Relaxed crystal structures

TaPt7 (P-6m2), relaxed in r2SCAN:
{"group": "P-6m2", "cell": {"a": 5.58, "c": 4.597}, "sites": [["Ta", "1a", 0, 0, 0], ["Pt", "1d", "1/3", "2/3", 0.5], ["Pt", "3j", 0.4989, 0.5011, 0], ["Pt", "3k", 0.834, 0.166, 0.5]]}

TaIr7 (P-6m2), relaxed in r2SCAN:
{"group": "P-6m2", "cell": {"a": 5.515, "c": 4.419}, "sites": [["Ta", "1a", 0, 0, 0], ["Ir", "1d", "1/3", "2/3", 0.5], ["Ir", "3j", 0.4973, 0.5027, 0], ["Ir", "3k", 0.8292, 0.1708, 0.5]]}

TaIr7 (P-6m2), relaxed in r2SCAN:
{"group": "P-6m2", "cell": {"a": 5.483, "c": 13.416}, "sites": [["Ta", "1a", 0, 0, 0], ["Ir", "3j", 0.5045, 0.4955, 0], ["Ta", "2h", "1/3", "2/3", 0.1614], ["Ir", "6n", 0.8341, 0.1659, 0.1686], ["Ir", "2i", "2/3", "1/3", 0.3382], ["Ir", "6n", 0.1678, 0.8322, 0.3327], ["Ir", "1b", 0, 0, 0.5], ["Ir", "3k", 0.5006, 0.4994, 0.5]]}

TaIr7 (P-3m1), no spin, relaxed in r2SCAN:
{"group": "P-3m1", "cell": {"a": 5.473, "c": 13.442}, "sites": [["Ta", "1a", 0, 0, 0], ["Ir", "3e", 0.5, 0, 0], ["Ta", "2d", "1/3", "2/3", 0.1666], ["Ir", "6i", 0.8331, 0.1669, 0.1674], ["Ir", "2d", "2/3", "1/3", 0.3389], ["Ir", "6i", 0.1667, 0.8333, 0.3328], ["Ir", "1b", 0, 0, 0.5], ["Ir", "3f", 0.5, 0, 0.5]]}

TaIr7 (P-6m2), relaxed in r2SCAN:
{"group": "P-6m2", "cell": {"a": 5.48, "c": 22.346}, "sites": [["Ta", "1a", 0, 0, 0], ["Ir", "3j", 0.5038, 0.4962, 0], ["Ta", "2h", "1/3", "2/3", 0.0987], ["Ir", "6n", 0.8343, 0.1657, 0.1011], ["Ta", "2i", "2/3", "1/3", 0.201], ["Ir", "6n", 0.1664, 0.8336, 0.2015], ["Ir", "2g", 0, 0, 0.304], ["Ir", "6n", 0.4998, 0.5002, 0.3008], ["Ir", "2h", "1/3", "2/3", 0.4025], ["Ir", "6n", 0.8336, 0.1664, 0.4004], ["Ir", "1f", "2/3", "1/3", 0.5], ["Ir", "3k", 0.1674, 0.8326, 0.5]]}

Ta5Ir31Pd4 (P-6m2), relaxed in r2SCAN:
{"group": "P-6m2", "cell": {"a": 5.485, "c": 22.397}, "sites": [["Ta", "1a", 0, 0, 0], ["Ir", "3j", 0.5038, 0.4962, 0], ["Ta", "2h", "1/3", "2/3", 0.0983], ["Ir", "6n", 0.8345, 0.1655, 0.1009], ["Ta", "2i", "2/3", "1/3", 0.2004], ["Ir", "6n", 0.1664, 0.8336, 0.201], ["Ir", "2g", 0, 0, 0.3027], ["Ir", "6n", 0.5001, 0.4999, 0.3002], ["Ir", "2h", "1/3", "2/3", 0.4008], ["Ir", "6n", 0.8336, 0.1664, 0.3979], ["Pd", "1f", "2/3", "1/3", 0.5], ["Pd", "3k", 0.1665, 0.8335, 0.5]]}

Ir7Pd3 (P-6m2), no spin, relaxed in r2SCAN:
{"group": "P-6m2", "cell": {"a": 2.727, "c": 22.342}, "sites": [["Ir", "1a", 0, 0, 0], ["Ir", "2h", "1/3", "2/3", 0.0997], ["Ir", "2i", "2/3", "1/3", 0.1985], ["Ir", "2g", 0, 0, 0.2959], ["Pd", "2h", "1/3", "2/3", 0.3967], ["Pd", "1f", "2/3", "1/3", 0.5]]}

Ta5Os8Ir27 (P-6m2), relaxed in r2SCAN:
{"group": "P-6m2", "cell": {"a": 5.472, "c": 22.371}, "sites": [["Ta", "1a", 0, 0, 0], ["Ir", "3j", 0.5039, 0.4961, 0], ["Ta", "2h", "1/3", "2/3", 0.0986], ["Ir", "6n", 0.8346, 0.1654, 0.101], ["Ta", "2i", "2/3", "1/3", 0.2001], ["Ir", "6n", 0.1651, 0.8349, 0.2026], ["Os", "2g", 0, 0, 0.3033], ["Os", "6n", 0.4972, 0.5028, 0.3025], ["Ir", "2h", "1/3", "2/3", 0.4], ["Ir", "6n", 0.8332, 0.1668, 0.3991], ["Ir", "1f", "2/3", "1/3", 0.5], ["Ir", "3k", 0.167, 0.833, 0.5]]}

RhIr (P-6m2), no spin, relaxed in r2SCAN:
{"group": "P-6m2", "cell": {"a": 2.715, "c": 4.386}, "sites": [["Ir", "1a", 0, 0, 0], ["Rh", "1d", "1/3", "2/3", 0.5]]}

Ta7Rh21Pt12 (P-6m2), relaxed in PBEsol:
{"group": "P-6m2", "cell": {"a": 5.457, "c": 22.461}, "sites": [["Ta", "1a", 0, 0, 0], ["Rh", "3j", 0.5036, 0.4964, 0], ["Ta", "2h", "1/3", "2/3", 0.0953], ["Rh", "6n", 0.8342, 0.1658, 0.099], ["Ta", "2i", "2/3", "1/3", 0.1987], ["Rh", "6n", 0.1665, 0.8335, 0.197], ["Ta", "2g", 0, 0, 0.2946], ["Rh", "6n", 0.5, 0.5, 0.2941], ["Pt", "2h", "1/3", "2/3", 0.3968], ["Pt", "6n", 0.8336, 0.1664, 0.3937], ["Pt", "1f", "2/3", "1/3", 0.5], ["Pt", "3k", 0.1665, 0.8335, 0.5]]}

Ta5Rh29Pt6 (P-6m2), relaxed in PBEsol:
{"group": "P-6m2", "cell": {"a": 5.422, "c": 22.186}, "sites": [["Ta", "1a", 0, 0, 0], ["Rh", "3j", 0.5035, 0.4965, 0], ["Ta", "2h", "1/3", "2/3", 0.0976], ["Rh", "6n", 0.8343, 0.1657, 0.1005], ["Ta", "2i", "2/3", "1/3", 0.1999], ["Rh", "6n", 0.1665, 0.8335, 0.2002], ["Rh", "2g", 0, 0, 0.3006], ["Rh", "6n", 0.5007, 0.4993, 0.298], ["Pt", "2h", "1/3", "2/3", 0.3981], ["Rh", "6n", 0.8335, 0.1665, 0.3964], ["Pt", "1f", "2/3", "1/3", 0.5], ["Pt", "3k", 0.1657, 0.8343, 0.5]]}

Ta7Rh23Pt10 (P-6m2), relaxed in PBEsol:
{"group": "P-6m2", "cell": {"a": 5.452, "c": 22.39}, "sites": [["Ta", "1a", 0, 0, 0], ["Rh", "3j", 0.5036, 0.4964, 0], ["Ta", "2h", "1/3", "2/3", 0.0957], ["Rh", "6n", 0.8341, 0.1659, 0.0994], ["Ta", "2i", "2/3", "1/3", 0.1989], ["Rh", "6n", 0.1667, 0.8333, 0.1978], ["Ta", "2g", 0, 0, 0.2956], ["Rh", "6n", 0.4996, 0.5004, 0.2956], ["Rh", "2h", "1/3", "2/3", 0.398], ["Pt", "6n", 0.8336, 0.1664, 0.3943], ["Pt", "1f", "2/3", "1/3", 0.5], ["Pt", "3k", 0.1675, 0.8325, 0.5]]}

Ta7Rh24Pt9 (P-6m2), relaxed in r2SCAN:
{"group": "P-6m2", "cell": {"a": 5.478, "c": 22.46}, "sites": [["Ta", "1a", 0, 0, 0], ["Rh", "3j", 0.5035, 0.4965, 0], ["Ta", "2h", "1/3", "2/3", 0.0955], ["Rh", "6n", 0.8341, 0.1659, 0.0997], ["Ta", "2i", "2/3", "1/3", 0.1994], ["Rh", "6n", 0.1666, 0.8334, 0.1981], ["Ta", "2g", 0, 0, 0.2956], ["Rh", "6n", 0.4998, 0.5002, 0.2959], ["Rh", "2h", "1/3", "2/3", 0.3987], ["Pt", "6n", 0.8333, 0.1667, 0.3951], ["Rh", "1f", "2/3", "1/3", 0.5], ["Pt", "3k", 0.1674, 0.8326, 0.5]]}

Ta7Rh24Pt9 (P-6m2), no spin, relaxed in r2SCAN:
{"group": "P-6m2", "cell": {"a": 5.476, "c": 22.47}, "sites": [["Ta", "1a", 0, 0, 0], ["Rh", "3j", 0.5035, 0.4965, 0], ["Ta", "2h", "1/3", "2/3", 0.0955], ["Rh", "6n", 0.8341, 0.1659, 0.0996], ["Ta", "2i", "2/3", "1/3", 0.1992], ["Rh", "6n", 0.1666, 0.8334, 0.1981], ["Ta", "2g", 0, 0, 0.2956], ["Rh", "6n", 0.4999, 0.5001, 0.2958], ["Rh", "2h", "1/3", "2/3", 0.3984], ["Pt", "6n", 0.8332, 0.1668, 0.395], ["Rh", "1f", "2/3", "1/3", 0.5], ["Pt", "3k", 0.1674, 0.8326, 0.5]]}

TaIr7 (Fm-3m), relaxed in r2SCAN:
{"group": "Fm-3m", "cell": {"a": 7.746}, "sites": [["Ta", "4a", 0, 0, 0], ["Ir", "4b", 0.5, 0.5, 0.5], ["Ir", "24d", 0, 0.25, 0.25]]}

TaIr7 (P4/mmm), no spin, relaxed in r2SCAN:
{"group": "P4/mmm", "cell": {"a": 3.869, "c": 7.77}, "sites": [["Ta", "1a", 0, 0, 0], ["Ir", "1c", 0.5, 0.5, 0], ["Ir", "4i", 0, 0.5, 0.2511], ["Ir", "1b", 0, 0, 0.5], ["Ir", "1d", 0.5, 0.5, 0.5]]}

TaIr7 (P4/mmm), relaxed in r2SCAN:
{"group": "P4/mmm", "cell": {"a": 3.871, "c": 38.741}, "sites": [["Ta", "1a", 0, 0, 0], ["Ir", "1c", 0.5, 0.5, 0], ["Ir", "4i", 0, 0.5, 0.0506], ["Ta", "2g", 0, 0, 0.1013], ["Ir", "2h", 0.5, 0.5, 0.1012], ["Ir", "4i", 0, 0.5, 0.1517], ["Ta", "2g", 0, 0, 0.2027], ["Ir", "2h", 0.5, 0.5, 0.2022], ["Ir", "4i", 0, 0.5, 0.2526], ["Ir", "2g", 0, 0, 0.3041], ["Ir", "2h", 0.5, 0.5, 0.3021], ["Ir", "4i", 0, 0.5, 0.3519], ["Ir", "2g", 0, 0, 0.4012], ["Ir", "2h", 0.5, 0.5, 0.4015], ["Ir", "4i", 0, 0.5, 0.4508], ["Ir", "1b", 0, 0, 0.5], ["Ir", "1d", 0.5, 0.5, 0.5]]}
